Relaxed structures from a DFT study of an adlayer of C2H4 on Rh(111)

They can include metastable forms and reference structures, such as a clean host or a free molecule. Learned potentials proposed many of the starting structures, and made any amorphous part.

A slab (C6H12Rh64), relaxed in rev-vdW-DF2 with the first 32 atoms held:
82
Lattice="10.7803 0 0 -5.3901 9.336 0 0 0 22.5" pbc="T T F"
Rh 0 1.556 6
Rh 2.695 1.556 6
Rh 5.39 1.556 6
Rh 8.085 1.556 6
Rh -1.347 3.89 6
Rh 1.347 3.89 6
Rh 4.043 3.89 6
Rh 6.738 3.89 6
Rh -2.695 6.224 6
Rh 0 6.224 6
Rh 2.695 6.224 6
Rh 5.39 6.224 6
Rh -4.043 8.558 6
Rh -1.348 8.558 6
Rh 1.348 8.558 6
Rh 4.043 8.558 6
Rh 1.347 0.778 8.2
Rh 4.043 0.778 8.2
Rh 6.738 0.778 8.2
Rh 9.433 0.778 8.2
Rh 0 3.112 8.2
Rh 2.695 3.112 8.2
Rh 5.39 3.112 8.2
Rh 8.085 3.112 8.2
Rh -1.347 5.446 8.2
Rh 1.347 5.446 8.2
Rh 4.043 5.446 8.2
Rh 6.738 5.446 8.2
Rh -2.695 7.78 8.2
Rh 0 7.78 8.2
Rh 2.695 7.78 8.2
Rh 5.39 7.78 8.2
Rh 5.383 0.013 10.388
Rh 8.085 -0.001 10.354
Rh 1.356 2.336 10.355
Rh 4.044 2.332 10.382
Rh 6.715 2.327 10.383
Rh 9.426 2.329 10.362
Rh -0.001 4.673 10.353
Rh 2.696 4.682 10.384
Rh 5.386 4.673 10.351
Rh 8.074 4.673 10.36
Rh -1.345 7.012 10.355
Rh 1.35 7.006 10.382
Rh 4.025 6.997 10.38
Rh 6.724 7.021 10.382
Rh -2.714 9.33 10.379
Rh 5.391 9.328 10.378
Rh -0.01 1.579 12.52
Rh 2.674 1.57 12.508
Rh 8.1 1.571 12.52
Rh -1.352 3.895 12.523
Rh 1.323 3.889 12.513
Rh 4.043 3.894 12.515
Rh 6.744 3.906 12.515
Rh -2.691 6.208 12.52
Rh -0.022 6.216 12.519
Rh 5.396 6.222 12.506
Rh -1.348 8.555 12.51
Rh 1.346 8.561 12.512
Rh 4.029 8.571 12.51
Rh 5.392 1.563 12.772
Rh 2.691 6.224 12.777
Rh -4.043 8.562 12.777
C 5.931 1.136 14.812
C 4.816 2.012 14.799
C 3.207 5.759 14.816
C 2.131 6.682 14.808
C -3.452 8.196 14.815
C -4.668 8.925 14.806
H 0.722 0.656 15.046
H 3.818 1.63 15.038
H 4.964 3.07 15.037
H 1.119 6.332 15.039
H 5.172 8.414 15.039
H 5.782 0.08 15.057
H 6.922 1.529 15.059
H 3.008 4.709 15.052
H 4.216 6.1 15.068
H -3.458 7.128 15.052
H 2.318 7.732 15.052
H -2.516 8.705 15.065

A slab (C8H16Rh64), relaxed in rev-vdW-DF2 with the first 32 atoms held:
88
Lattice="10.7803 0 0 -5.3901 9.336 0 0 0 22.5" pbc="T T F"
Rh 0 1.556 6
Rh 2.695 1.556 6
Rh 5.39 1.556 6
Rh 8.085 1.556 6
Rh -1.347 3.89 6
Rh 1.347 3.89 6
Rh 4.043 3.89 6
Rh 6.738 3.89 6
Rh -2.695 6.224 6
Rh 0 6.224 6
Rh 2.695 6.224 6
Rh 5.39 6.224 6
Rh -4.043 8.558 6
Rh -1.348 8.558 6
Rh 1.348 8.558 6
Rh 4.043 8.558 6
Rh 1.347 0.778 8.2
Rh 4.043 0.778 8.2
Rh 6.738 0.778 8.2
Rh 9.433 0.778 8.2
Rh 0 3.112 8.2
Rh 2.695 3.112 8.2
Rh 5.39 3.112 8.2
Rh 8.085 3.112 8.2
Rh -1.347 5.446 8.2
Rh 1.347 5.446 8.2
Rh 4.043 5.446 8.2
Rh 6.738 5.446 8.2
Rh -2.695 7.78 8.2
Rh 0 7.78 8.2
Rh 2.695 7.78 8.2
Rh 5.39 7.78 8.2
Rh 1.353 2.339 10.35
Rh 2.685 0 10.379
Rh 5.381 0.004 10.383
Rh 4.039 2.336 10.392
Rh 6.72 2.327 10.362
Rh 9.421 2.342 10.376
Rh -0.013 4.665 10.382
Rh 2.688 4.676 10.379
Rh 5.379 4.667 10.368
Rh 8.08 4.661 10.383
Rh -1.342 7.005 10.35
Rh 1.345 7.003 10.394
Rh 4.027 6.997 10.363
Rh 6.73 7.013 10.383
Rh 2.686 9.333 10.371
Rh 5.388 9.335 10.386
Rh -0.002 1.572 12.511
Rh 2.675 1.574 12.514
Rh 8.087 1.574 12.499
Rh 1.331 3.885 12.505
Rh 6.715 3.891 12.515
Rh -2.702 6.23 12.51
Rh -0.01 6.24 12.513
Rh 5.397 6.228 12.5
Rh -1.368 8.548 12.508
Rh 4.02 8.568 12.516
Rh 5.394 1.553 12.635
Rh 4.029 3.916 12.645
Rh 2.701 6.222 12.637
Rh 1.334 8.585 12.646
Rh -1.357 3.906 12.783
Rh -4.056 8.571 12.776
C 5.643 1.041 14.68
C 3.714 4.441 14.682
C 2.955 5.705 14.681
C 1.013 9.114 14.68
C -1.319 3.182 14.813
C -1.417 4.596 14.821
C -4.706 8.238 14.803
C -3.447 8.89 14.814
H 8.579 2.577 15.047
H 6.017 7.171 15.041
H 5.168 8.806 15.039
H 1.998 0.62 15.057
H 4.614 0.976 15.06
H 6.169 1.915 15.092
H -0.365 2.703 15.053
H 3.175 3.566 15.074
H 4.738 4.504 15.08
H -2.373 5.071 15.061
H -0.536 5.198 15.068
H 1.926 5.635 15.06
H 3.481 6.577 15.096
H 0.476 8.238 15.074
H -2.545 8.32 15.062
H 2.036 9.178 15.081

A slab (C8H16Rh64), relaxed in rev-vdW-DF2 with the first 32 atoms held:
88
Lattice="10.7803 0 0 -5.3901 9.336 0 0 0 22.5" pbc="T T F"
Rh 0 1.556 6
Rh 2.695 1.556 6
Rh 5.39 1.556 6
Rh 8.085 1.556 6
Rh -1.347 3.89 6
Rh 1.347 3.89 6
Rh 4.043 3.89 6
Rh 6.738 3.89 6
Rh -2.695 6.224 6
Rh 0 6.224 6
Rh 2.695 6.224 6
Rh 5.39 6.224 6
Rh -4.043 8.558 6
Rh -1.348 8.558 6
Rh 1.348 8.558 6
Rh 4.043 8.558 6
Rh 1.347 0.778 8.2
Rh 4.043 0.778 8.2
Rh 6.738 0.778 8.2
Rh 9.433 0.778 8.2
Rh 0 3.112 8.2
Rh 2.695 3.112 8.2
Rh 5.39 3.112 8.2
Rh 8.085 3.112 8.2
Rh -1.347 5.446 8.2
Rh 1.347 5.446 8.2
Rh 4.043 5.446 8.2
Rh 6.738 5.446 8.2
Rh -2.695 7.78 8.2
Rh 0 7.78 8.2
Rh 2.695 7.78 8.2
Rh 5.39 7.78 8.2
Rh 2.688 4.66 10.347
Rh 8.079 4.66 10.347
Rh -2.702 9.328 10.347
Rh 2.688 9.328 10.347
Rh -0.003 0.019 10.377
Rh 5.387 0.019 10.377
Rh -1.345 2.334 10.383
Rh 1.333 2.332 10.378
Rh 4.045 2.334 10.383
Rh 6.723 2.332 10.378
Rh -0.003 4.687 10.377
Rh 5.387 4.687 10.377
Rh -1.345 7.002 10.383
Rh 1.333 7 10.378
Rh 4.045 7.002 10.383
Rh 6.723 7 10.378
Rh 2.68 1.551 12.509
Rh 8.07 1.551 12.509
Rh -1.369 3.893 12.506
Rh 1.343 3.889 12.505
Rh 4.021 3.893 12.506
Rh 6.733 3.889 12.505
Rh -2.71 6.219 12.509
Rh 2.68 6.219 12.509
Rh -4.047 8.557 12.505
Rh -1.369 8.561 12.506
Rh 1.343 8.556 12.505
Rh 4.021 8.561 12.506
Rh -0.014 1.551 12.777
Rh 5.376 1.551 12.777
Rh -0.014 6.219 12.777
Rh 5.377 6.219 12.777
C -0.669 1.33 14.815
C 4.72 1.332 14.815
C 0.659 1.826 14.805
C 6.048 1.828 14.805
C -0.671 6 14.814
C 4.719 6.002 14.815
C 0.657 6.496 14.805
C 6.048 6.495 14.805
H 0.847 2.88 15.035
H 6.236 2.882 15.034
H 6.238 7.55 15.034
H 0.845 7.55 15.034
H 4.534 0.284 15.071
H 9.925 0.282 15.07
H 1.488 1.156 15.051
H 6.877 1.158 15.051
H 3.893 2.009 15.051
H 9.284 2.007 15.052
H -0.857 4.951 15.07
H 4.532 4.954 15.072
H 1.486 5.825 15.052
H 6.876 5.824 15.052
H -1.498 6.676 15.05
H 3.894 6.68 15.051

A slab (C8H16Rh64), relaxed in rev-vdW-DF2 with the first 32 atoms held:
88
Lattice="10.7803 0 0 -5.3901 9.336 0 0 0 22.5" pbc="T T F"
Rh 0 1.556 6
Rh 2.695 1.556 6
Rh 5.39 1.556 6
Rh 8.085 1.556 6
Rh -1.347 3.89 6
Rh 1.347 3.89 6
Rh 4.043 3.89 6
Rh 6.738 3.89 6
Rh -2.695 6.224 6
Rh 0 6.224 6
Rh 2.695 6.224 6
Rh 5.39 6.224 6
Rh -4.043 8.558 6
Rh -1.348 8.558 6
Rh 1.348 8.558 6
Rh 4.043 8.558 6
Rh 1.347 0.778 8.2
Rh 4.043 0.778 8.2
Rh 6.738 0.778 8.2
Rh 9.433 0.778 8.2
Rh 0 3.112 8.2
Rh 2.695 3.112 8.2
Rh 5.39 3.112 8.2
Rh 8.085 3.112 8.2
Rh -1.347 5.446 8.2
Rh 1.347 5.446 8.2
Rh 4.043 5.446 8.2
Rh 6.738 5.446 8.2
Rh -2.695 7.78 8.2
Rh 0 7.78 8.2
Rh 2.695 7.78 8.2
Rh 5.39 7.78 8.2
Rh 1.353 2.339 10.35
Rh -1.342 7.007 10.35
Rh 5.382 0.007 10.379
Rh 8.074 0 10.367
Rh 4.04 2.337 10.393
Rh 6.721 2.328 10.362
Rh 9.424 2.343 10.381
Rh -0.012 4.666 10.383
Rh 2.687 4.675 10.379
Rh 5.38 4.667 10.366
Rh 8.082 4.665 10.387
Rh 1.345 7.005 10.393
Rh 4.026 6.996 10.362
Rh 6.729 7.011 10.381
Rh -2.708 9.334 10.383
Rh 5.387 9.333 10.387
Rh -0.003 1.568 12.511
Rh 2.687 1.576 12.513
Rh 8.088 1.572 12.499
Rh 1.334 3.888 12.506
Rh 6.717 3.893 12.515
Rh -2.7 6.236 12.511
Rh -0.008 6.244 12.513
Rh 5.392 6.24 12.499
Rh -1.361 8.556 12.506
Rh 4.022 8.56 12.515
Rh 5.397 1.556 12.635
Rh 4.032 3.919 12.647
Rh 2.703 6.224 12.636
Rh 1.336 8.587 12.647
Rh -1.355 3.907 12.781
Rh -4.05 8.575 12.784
C 5.649 1.04 14.681
C 3.72 4.448 14.682
C 2.965 5.714 14.681
C 1.025 9.117 14.682
C -1.259 3.189 14.812
C -1.48 4.588 14.819
C -3.913 7.864 14.816
C -4.225 9.246 14.823
H 8.695 2.509 15.045
H 6.087 7.132 15.047
H 0.145 0.23 15.059
H 1.942 0.639 15.073
H 4.617 0.964 15.057
H 6.168 1.917 15.095
H -0.266 2.798 15.053
H 3.177 3.575 15.076
H 4.743 4.507 15.081
H -2.476 4.974 15.059
H -0.656 5.265 15.069
H 1.935 5.65 15.063
H 3.495 6.587 15.091
H -2.897 7.54 15.059
H 0.492 8.239 15.077
H 2.049 9.187 15.08

A slab (C8H16Rh64), relaxed in rev-vdW-DF2 with the first 32 atoms held:
88
Lattice="10.7803 0 0 -5.3901 9.336 0 0 0 22.5" pbc="T T F"
Rh 0 1.556 6
Rh 2.695 1.556 6
Rh 5.39 1.556 6
Rh 8.085 1.556 6
Rh -1.347 3.89 6
Rh 1.347 3.89 6
Rh 4.043 3.89 6
Rh 6.738 3.89 6
Rh -2.695 6.224 6
Rh 0 6.224 6
Rh 2.695 6.224 6
Rh 5.39 6.224 6
Rh -4.043 8.558 6
Rh -1.348 8.558 6
Rh 1.348 8.558 6
Rh 4.043 8.558 6
Rh 1.347 0.778 8.2
Rh 4.043 0.778 8.2
Rh 6.738 0.778 8.2
Rh 9.433 0.778 8.2
Rh 0 3.112 8.2
Rh 2.695 3.112 8.2
Rh 5.39 3.112 8.2
Rh 8.085 3.112 8.2
Rh -1.347 5.446 8.2
Rh 1.347 5.446 8.2
Rh 4.043 5.446 8.2
Rh 6.738 5.446 8.2
Rh -2.695 7.78 8.2
Rh 0 7.78 8.2
Rh 2.695 7.78 8.2
Rh 5.39 7.78 8.2
Rh 4.041 2.327 10.349
Rh 9.43 2.328 10.348
Rh -1.348 6.995 10.35
Rh 0.003 0.004 10.383
Rh 5.393 0 10.378
Rh 8.07 0 10.384
Rh 1.345 2.352 10.376
Rh 6.734 2.355 10.374
Rh 0.005 4.667 10.381
Rh 2.682 4.665 10.383
Rh 5.394 4.671 10.375
Rh 8.069 4.67 10.378
Rh -4.047 7.021 10.376
Rh 1.344 7.021 10.378
Rh 4.038 6.995 10.353
Rh -2.71 9.335 10.383
Rh -0.019 1.569 12.507
Rh 2.699 1.562 12.507
Rh 5.373 1.566 12.505
Rh 8.084 1.558 12.503
Rh -1.356 3.894 12.51
Rh 4.038 3.878 12.511
Rh -2.698 6.22 12.503
Rh -0.026 6.231 12.508
Rh 2.702 6.221 12.506
Rh 5.374 6.228 12.505
Rh -1.353 8.557 12.509
Rh 4.038 8.557 12.51
Rh 1.34 3.891 12.774
Rh 6.731 3.888 12.784
Rh -4.047 8.554 12.78
Rh 1.343 8.558 12.782
C 1.238 3.202 14.81
C 7.347 3.557 14.817
C 6.104 4.241 14.811
C 1.426 4.607 14.803
C -3.374 8.321 14.812
C 2.006 8.411 14.821
C -4.73 8.736 14.813
C 0.653 8.837 14.803
H 5.799 0.547 15.017
H 0.249 2.796 15.049
H 2.412 5.017 15.045
H 0.585 5.267 15.04
H 6.071 5.309 15.048
H -3.125 7.28 15.044
H 5.263 8.011 15.044
H 2.796 9.134 15.046
H 0.41 0.433 15.071
H 2.076 2.544 15.059
H 7.378 2.491 15.068
H 5.185 3.698 15.053
H 8.265 4.103 15.057
H 2.244 7.381 15.098
H -0.14 8.129 15.061
H -2.59 9.041 15.064

A slab (C10H20Rh64), relaxed in rev-vdW-DF2 with the first 32 atoms held:
94
Lattice="10.7803 0 0 -5.3901 9.336 0 0 0 22.5" pbc="T T F"
Rh 0 1.556 6
Rh 2.695 1.556 6
Rh 5.39 1.556 6
Rh 8.085 1.556 6
Rh -1.347 3.89 6
Rh 1.347 3.89 6
Rh 4.043 3.89 6
Rh 6.738 3.89 6
Rh -2.695 6.224 6
Rh 0 6.224 6
Rh 2.695 6.224 6
Rh 5.39 6.224 6
Rh -4.043 8.558 6
Rh -1.348 8.558 6
Rh 1.348 8.558 6
Rh 4.043 8.558 6
Rh 1.347 0.778 8.2
Rh 4.043 0.778 8.2
Rh 6.738 0.778 8.2
Rh 9.433 0.778 8.2
Rh 0 3.112 8.2
Rh 2.695 3.112 8.2
Rh 5.39 3.112 8.2
Rh 8.085 3.112 8.2
Rh -1.347 5.446 8.2
Rh 1.347 5.446 8.2
Rh 4.043 5.446 8.2
Rh 6.738 5.446 8.2
Rh -2.695 7.78 8.2
Rh 0 7.78 8.2
Rh 2.695 7.78 8.2
Rh 5.39 7.78 8.2
Rh 5.388 4.666 10.347
Rh 2.681 9.33 10.349
Rh 2.695 0.015 10.37
Rh 10.768 0.006 10.363
Rh -1.35 2.341 10.37
Rh 1.35 2.332 10.393
Rh 4.026 2.323 10.396
Rh 6.724 2.335 10.363
Rh -2.687 4.681 10.398
Rh -0.002 4.665 10.365
Rh 2.683 4.675 10.38
Rh -4.04 7.006 10.387
Rh -1.354 7 10.386
Rh 1.343 7.005 10.402
Rh 4.03 6.998 10.376
Rh -0.008 9.33 10.368
Rh 8.072 1.572 12.473
Rh 1.339 3.908 12.5
Rh 4.058 3.898 12.5
Rh 6.719 3.903 12.503
Rh -0.017 6.236 12.515
Rh 5.381 6.232 12.508
Rh -4.072 8.584 12.501
Rh -1.369 8.568 12.499
Rh 4.03 8.561 12.495
Rh -0.056 1.552 12.632
Rh 5.424 1.574 12.624
Rh -1.332 3.882 12.633
Rh 1.326 8.594 12.636
Rh 2.68 1.569 12.756
Rh -2.712 6.243 12.777
Rh 2.697 6.218 12.771
C 6.083 1.259 14.623
C -0.749 1.882 14.617
C -1.091 3.316 14.661
C 1.053 9.165 14.66
C 2.679 0.849 14.781
H 9.189 1.21 14.843
C 2.666 2.268 14.782
C 2.111 5.923 14.815
C -3.439 6.074 14.796
C -2.101 6.542 14.819
C 3.424 6.459 14.789
H 6.913 1.942 14.862
H 1.767 0.294 15.025
H 3.6 0.323 15.036
H 1.741 2.791 15.037
H 3.577 2.822 15.032
H 4.272 5.802 15.008
H 6.53 6.777 15.008
H 3.594 7.51 15.044
H 8.711 3.554 15.104
H -0.3 3.959 15.074
H 1.981 4.867 15.057
H 7.119 5.036 15.059
H -1.291 5.868 15.104
H 1.269 6.559 15.093
H -1.914 7.593 15.051
H 0.269 8.508 15.063
H 2.031 8.942 15.112
H 0.135 1.573 15.194
H 5.189 1.557 15.188

A slab (C10H20Rh64), relaxed in rev-vdW-DF2 with the first 32 atoms held:
94
Lattice="10.7803 0 0 -5.3901 9.336 0 0 0 22.5" pbc="T T F"
Rh 0 1.556 6
Rh 2.695 1.556 6
Rh 5.39 1.556 6
Rh 8.085 1.556 6
Rh -1.347 3.89 6
Rh 1.347 3.89 6
Rh 4.043 3.89 6
Rh 6.738 3.89 6
Rh -2.695 6.224 6
Rh 0 6.224 6
Rh 2.695 6.224 6
Rh 5.39 6.224 6
Rh -4.043 8.558 6
Rh -1.348 8.558 6
Rh 1.348 8.558 6
Rh 4.043 8.558 6
Rh 1.347 0.778 8.2
Rh 4.043 0.778 8.2
Rh 6.738 0.778 8.2
Rh 9.433 0.778 8.2
Rh 0 3.112 8.2
Rh 2.695 3.112 8.2
Rh 5.39 3.112 8.2
Rh 8.085 3.112 8.2
Rh -1.347 5.446 8.2
Rh 1.347 5.446 8.2
Rh 4.043 5.446 8.2
Rh 6.738 5.446 8.2
Rh -2.695 7.78 8.2
Rh 0 7.78 8.2
Rh 2.695 7.78 8.2
Rh 5.39 7.78 8.2
Rh -0.004 0.01 10.38
Rh 2.689 0.004 10.37
Rh 5.385 0.016 10.393
Rh 1.337 2.341 10.379
Rh 4.043 2.337 10.398
Rh 6.718 2.334 10.369
Rh 9.428 2.334 10.378
Rh -0.001 4.662 10.408
Rh 2.686 4.66 10.373
Rh 5.383 4.68 10.379
Rh 8.085 4.657 10.375
Rh -4.042 7.004 10.374
Rh -1.337 6.999 10.367
Rh 1.341 7.002 10.373
Rh 4.054 7.001 10.358
Rh 2.686 9.327 10.36
Rh 2.65 1.535 12.508
Rh 8.037 1.541 12.488
Rh 6.714 3.905 12.505
Rh -2.696 6.206 12.51
Rh 2.691 6.237 12.491
Rh -1.387 8.556 12.499
Rh 4.018 8.566 12.493
Rh -0.054 1.57 12.643
Rh -1.38 3.878 12.629
Rh 1.364 3.87 12.615
Rh 4.022 3.943 12.606
Rh -0.035 6.251 12.615
Rh 5.399 6.262 12.63
Rh 1.352 8.523 12.634
Rh -4.051 8.559 12.633
Rh 5.357 1.56 12.758
C -0.733 1.932 14.637
C 2.054 3.734 14.624
C 3.394 4.327 14.601
C 0.129 6.87 14.64
C 1.283 7.786 14.629
C -1.321 3.282 14.665
C 5.668 6.855 14.661
C -4.228 8.03 14.673
C 4.768 1.245 14.798
C 6.01 1.931 14.778
H 3.407 5.399 14.839
H 9.354 1.116 14.897
H 2.025 2.682 14.939
H 2.238 7.304 14.887
H 6.932 1.396 15.022
H 6.046 3 15.01
H 8.414 3.339 14.998
H 4.655 7.051 15.04
H -0.822 7.324 14.958
H -3.201 7.838 15.017
H 4.735 0.186 15.061
H 3.856 1.784 15.058
H -0.713 4.055 15.148
H 1.279 4.317 15.14
H 0.28 5.907 15.147
H 6.093 5.931 15.084
H -4.647 8.936 15.131
H 0.222 1.815 15.168
H 4.187 3.814 15.163
H 1.177 8.725 15.189

A slab (C10H20Rh64), relaxed in rev-vdW-DF2 with the first 32 atoms held:
94
Lattice="10.7803 0 0 -5.3901 9.336 0 0 0 22.5" pbc="T T F"
Rh 0 1.556 6
Rh 2.695 1.556 6
Rh 5.39 1.556 6
Rh 8.085 1.556 6
Rh -1.347 3.89 6
Rh 1.347 3.89 6
Rh 4.043 3.89 6
Rh 6.738 3.89 6
Rh -2.695 6.224 6
Rh 0 6.224 6
Rh 2.695 6.224 6
Rh 5.39 6.224 6
Rh -4.043 8.558 6
Rh -1.348 8.558 6
Rh 1.348 8.558 6
Rh 4.043 8.558 6
Rh 1.347 0.778 8.2
Rh 4.043 0.778 8.2
Rh 6.738 0.778 8.2
Rh 9.433 0.778 8.2
Rh 0 3.112 8.2
Rh 2.695 3.112 8.2
Rh 5.39 3.112 8.2
Rh 8.085 3.112 8.2
Rh -1.347 5.446 8.2
Rh 1.347 5.446 8.2
Rh 4.043 5.446 8.2
Rh 6.738 5.446 8.2
Rh -2.695 7.78 8.2
Rh 0 7.78 8.2
Rh 2.695 7.78 8.2
Rh 5.39 7.78 8.2
Rh 2.696 0.005 10.388
Rh 5.371 0.006 10.351
Rh 8.083 0.006 10.368
Rh 10.773 0.005 10.365
Rh -1.345 2.343 10.4
Rh 1.341 2.339 10.372
Rh 4.02 2.336 10.412
Rh 6.732 2.326 10.37
Rh -2.689 4.667 10.369
Rh -0.017 4.67 10.399
Rh 2.702 4.665 10.368
Rh 5.388 4.666 10.38
Rh -1.357 7.01 10.368
Rh 1.341 6.992 10.36
Rh 4.046 7.009 10.379
Rh 6.734 7.005 10.382
Rh -0.014 1.56 12.501
Rh 5.377 1.565 12.51
Rh 1.354 3.924 12.514
Rh 6.743 3.866 12.505
Rh -2.707 6.23 12.502
Rh 2.681 6.237 12.498
Rh -4.048 8.537 12.52
Rh 1.338 8.566 12.468
Rh 8.059 1.527 12.639
Rh 4.053 3.935 12.643
Rh 5.399 6.231 12.623
Rh 0.018 6.262 12.627
Rh -1.327 8.544 12.62
Rh 4.027 8.574 12.629
Rh 2.678 1.58 12.723
Rh -1.352 3.895 12.761
C 8.005 0.755 14.63
C 1.679 0.871 14.569
C 0.035 7.001 14.628
H 0.66 1.238 14.745
C 4.372 4.568 14.666
C 5.235 5.758 14.674
C -0.971 8.077 14.654
C 3.569 8.965 14.658
C 2.752 1.769 14.83
C -0.81 3.63 14.808
C -2.066 4.291 14.756
H -3.596 9.137 14.794
H 6.966 0.475 14.865
H 1.055 7.328 14.88
H 7.804 3.731 14.996
H 3.355 4.742 15.046
H -2.134 5.36 14.982
H 6.261 5.592 15.026
H 3.152 8.013 15.019
H -0.782 2.579 15.101
H 2.501 2.783 15.147
H 4.822 3.654 15.082
H 0.096 4.184 15.067
H 4.8 6.662 15.118
H -1.944 7.781 15.073
H -0.62 9.029 15.078
H 4.534 9.175 15.14
H 3.699 1.395 15.221
H 8.289 1.645 15.209
H -0.219 6.095 15.193

A slab (C10H20Rh64), relaxed in rev-vdW-DF2 with the first 32 atoms held:
94
Lattice="10.7803 0 0 -5.3901 9.336 0 0 0 22.5" pbc="T T F"
Rh 0 1.556 6
Rh 2.695 1.556 6
Rh 5.39 1.556 6
Rh 8.085 1.556 6
Rh -1.347 3.89 6
Rh 1.347 3.89 6
Rh 4.043 3.89 6
Rh 6.738 3.89 6
Rh -2.695 6.224 6
Rh 0 6.224 6
Rh 2.695 6.224 6
Rh 5.39 6.224 6
Rh -4.043 8.558 6
Rh -1.348 8.558 6
Rh 1.348 8.558 6
Rh 4.043 8.558 6
Rh 1.347 0.778 8.2
Rh 4.043 0.778 8.2
Rh 6.738 0.778 8.2
Rh 9.433 0.778 8.2
Rh 0 3.112 8.2
Rh 2.695 3.112 8.2
Rh 5.39 3.112 8.2
Rh 8.085 3.112 8.2
Rh -1.347 5.446 8.2
Rh 1.347 5.446 8.2
Rh 4.043 5.446 8.2
Rh 6.738 5.446 8.2
Rh -2.695 7.78 8.2
Rh 0 7.78 8.2
Rh 2.695 7.78 8.2
Rh 5.39 7.78 8.2
Rh -0.004 0.01 10.38
Rh 2.689 0.004 10.37
Rh 5.385 0.017 10.393
Rh 1.337 2.341 10.379
Rh 4.043 2.337 10.398
Rh 6.718 2.334 10.369
Rh 9.428 2.334 10.378
Rh -0.001 4.662 10.408
Rh 2.685 4.66 10.373
Rh 5.383 4.68 10.378
Rh 8.085 4.657 10.375
Rh -4.042 7.004 10.374
Rh -1.337 6.999 10.367
Rh 1.341 7.002 10.373
Rh 4.054 7.001 10.358
Rh 2.687 9.327 10.359
Rh 2.65 1.536 12.508
Rh 8.037 1.541 12.488
Rh 6.714 3.905 12.505
Rh -2.697 6.206 12.51
Rh 2.691 6.237 12.491
Rh -1.387 8.555 12.498
Rh 4.017 8.566 12.493
Rh -0.054 1.57 12.643
Rh -1.381 3.877 12.63
Rh 1.364 3.87 12.615
Rh 4.022 3.943 12.606
Rh -0.036 6.252 12.614
Rh 5.398 6.263 12.631
Rh 1.352 8.522 12.634
Rh -4.051 8.559 12.633
Rh 5.357 1.559 12.758
C -0.73 1.93 14.638
C 2.054 3.737 14.624
C 3.394 4.329 14.601
C 0.126 6.871 14.639
C 1.282 7.784 14.628
C -1.32 3.28 14.665
C 5.659 6.863 14.66
C -4.224 8.029 14.672
C 4.769 1.244 14.797
C 6.011 1.93 14.777
H 3.409 5.401 14.838
H 9.358 1.113 14.897
H 2.024 2.685 14.94
H 2.236 7.3 14.887
H 6.933 1.395 15.02
H 6.047 2.999 15.01
H 8.416 3.336 14.998
H 4.646 7.071 15.035
H -0.823 7.326 14.957
H -3.199 7.824 15.013
H 4.736 0.185 15.06
H 3.856 1.782 15.057
H -0.713 4.054 15.148
H 1.28 4.322 15.14
H 0.275 5.907 15.145
H 6.072 5.936 15.087
H -4.632 8.939 15.132
H 0.225 1.814 15.169
H 4.188 3.815 15.163
H 1.178 8.723 15.19

A slab (C12H24Rh64), relaxed in rev-vdW-DF2 with the first 32 atoms held:
100
Lattice="10.7803 0 0 -5.3901 9.336 0 0 0 22.5" pbc="T T F"
Rh 0 1.556 6
Rh 2.695 1.556 6
Rh 5.39 1.556 6
Rh 8.085 1.556 6
Rh -1.347 3.89 6
Rh 1.347 3.89 6
Rh 4.043 3.89 6
Rh 6.738 3.89 6
Rh -2.695 6.224 6
Rh 0 6.224 6
Rh 2.695 6.224 6
Rh 5.39 6.224 6
Rh -4.043 8.558 6
Rh -1.348 8.558 6
Rh 1.348 8.558 6
Rh 4.043 8.558 6
Rh 1.347 0.778 8.2
Rh 4.043 0.778 8.2
Rh 6.738 0.778 8.2
Rh 9.433 0.778 8.2
Rh 0 3.112 8.2
Rh 2.695 3.112 8.2
Rh 5.39 3.112 8.2
Rh 8.085 3.112 8.2
Rh -1.347 5.446 8.2
Rh 1.347 5.446 8.2
Rh 4.043 5.446 8.2
Rh 6.738 5.446 8.2
Rh -2.695 7.78 8.2
Rh 0 7.78 8.2
Rh 2.695 7.78 8.2
Rh 5.39 7.78 8.2
Rh 0.002 0.013 10.379
Rh 2.7 0.002 10.397
Rh 8.075 0.002 10.392
Rh 1.347 2.337 10.371
Rh 4.034 2.333 10.373
Rh 6.733 2.332 10.373
Rh 9.428 2.336 10.39
Rh -0.01 4.67 10.392
Rh 2.697 4.681 10.379
Rh 5.395 4.67 10.397
Rh 8.088 4.653 10.375
Rh -1.352 7 10.373
Rh 1.343 7.004 10.39
Rh 4.042 7.005 10.371
Rh 6.729 7.001 10.373
Rh 0.003 9.321 10.375
Rh 5.374 1.549 12.49
Rh 1.345 3.949 12.495
Rh -2.711 6.217 12.49
Rh 4.04 8.617 12.495
Rh 0.004 1.582 12.614
Rh 2.723 1.56 12.597
Rh 8.021 1.591 12.642
Rh -1.303 3.886 12.634
Rh 3.99 3.917 12.592
Rh 6.725 3.881 12.593
Rh 2.699 6.25 12.614
Rh 5.418 6.228 12.597
Rh -0.065 6.259 12.642
Rh -1.36 8.549 12.593
Rh -4.096 8.585 12.592
Rh 1.392 8.554 12.634
C 3.409 2 14.569
C 7.293 2.047 14.621
C -0.59 3.46 14.62
C 3.262 3.455 14.557
C -0.793 6.716 14.62
C 6.103 6.668 14.569
C -1.284 8.1 14.65
C 2.106 8.127 14.619
C 5.957 8.123 14.557
C -0.101 2.074 14.656
C 6.8 3.431 14.65
C 2.593 6.741 14.656
H 4.426 1.652 14.805
H 2.248 3.812 14.798
H 7.12 6.319 14.805
H 4.943 8.48 14.798
H 6.538 1.293 14.88
H 0.165 4.212 14.887
H -1.549 5.963 14.88
H 2.861 8.878 14.886
H 5.784 3.559 15.034
H -2.3 8.229 15.034
H 9.997 1.333 15.091
H 2.676 1.398 15.128
H 0.909 1.947 15.055
H 4 4.065 15.102
H 7.476 4.175 15.09
H 1.909 6.001 15.09
H 5.37 6.066 15.128
H 3.603 6.612 15.056
H -4.085 8.733 15.102
H -0.608 8.843 15.089
H 8.222 1.851 15.172
H -1.523 3.663 15.159
H 0.135 6.519 15.172
H 1.173 8.331 15.16
